Relaxed surfaces of Ti4CN3 (Pm-3m)

Miller indices refer to the conventional cell with roughly a = 4.3 Å. A slab's termination, or an adsorbate's site, needn't be the most stable one. Unless it was free, the lattice is the bulk crystal's, which may come from another functional.

A (100) slab with N2Ti2 beyond the crystal's formula (C3N11Ti14), relaxed in r2SCAN:
28
Lattice="4.254 0 0 0 4.254 0 0 0 27.462" pbc="T T F"
N 2.127 0 7.323
N 0 2.127 7.323
Ti 0 0 7.498
Ti 2.127 2.127 7.453
C 2.127 2.127 9.438
N 0 0 9.464
Ti 2.127 0 9.523
Ti 0 2.127 9.523
Ti 0 0 11.555
N 2.127 0 11.629
N 0 2.127 11.629
Ti 2.127 2.127 11.608
N 0 0 13.731
Ti 2.127 0 13.731
Ti 0 2.127 13.731
C 2.127 2.127 13.731
N 2.127 0 15.833
N 0 2.127 15.833
Ti 0 0 15.907
Ti 2.127 2.127 15.854
Ti 2.127 0 17.939
Ti 0 2.127 17.939
N 0 0 17.998
C 2.127 2.127 18.024
Ti 0 0 19.964
Ti 2.127 2.127 20.009
N 2.127 0 20.139
N 0 2.127 20.139

A (100) slab with N10Ti12 beyond the crystal's formula (C4N22Ti28), relaxed in r2SCAN:
54
Lattice="6.0161 0 0 0 6.0161 0 0 0 27.462" pbc="T T F"
N 1.513 1.495 7.319
N 4.503 1.495 7.319
N 1.513 4.521 7.319
N 4.503 4.521 7.319
Ti 3.008 0 7.436
Ti 0 3.008 7.43
Ti 0 0 7.511
Ti 3.008 3.008 7.511
N 0 0 9.491
Ti 1.466 1.542 9.492
Ti 4.55 1.542 9.492
C 0 3.008 9.472
N 3.008 3.008 9.491
Ti 1.466 4.474 9.492
Ti 4.55 4.474 9.492
Ti 0 0 11.551
N 1.517 1.492 11.602
N 4.5 1.492 11.602
Ti 0 3.008 11.625
Ti 3.008 3.008 11.551
N 1.517 4.525 11.602
N 4.5 4.525 11.602
Ti 3.008 0 11.714
N 0 0 13.731
C 3.008 0 13.731
Ti 1.497 1.511 13.731
Ti 4.519 1.511 13.731
C 0 3.008 13.731
N 3.008 3.008 13.731
Ti 1.497 4.505 13.731
Ti 4.519 4.505 13.731
Ti 3.008 0 15.748
Ti 0 3.008 15.837
Ti 0 0 15.911
N 1.517 1.492 15.86
N 4.5 1.492 15.86
Ti 3.008 3.008 15.911
N 1.517 4.525 15.86
N 4.5 4.525 15.86
N 0 0 17.971
Ti 1.466 1.542 17.97
Ti 4.55 1.542 17.97
C 0 3.008 17.99
N 3.008 3.008 17.971
Ti 1.466 4.474 17.97
Ti 4.55 4.474 17.97
Ti 0 0 19.951
Ti 3.008 0 20.026
Ti 0 3.008 20.032
Ti 3.008 3.008 19.951
N 1.513 1.495 20.143
N 4.503 1.495 20.143
N 1.513 4.521 20.143
N 4.503 4.521 20.143
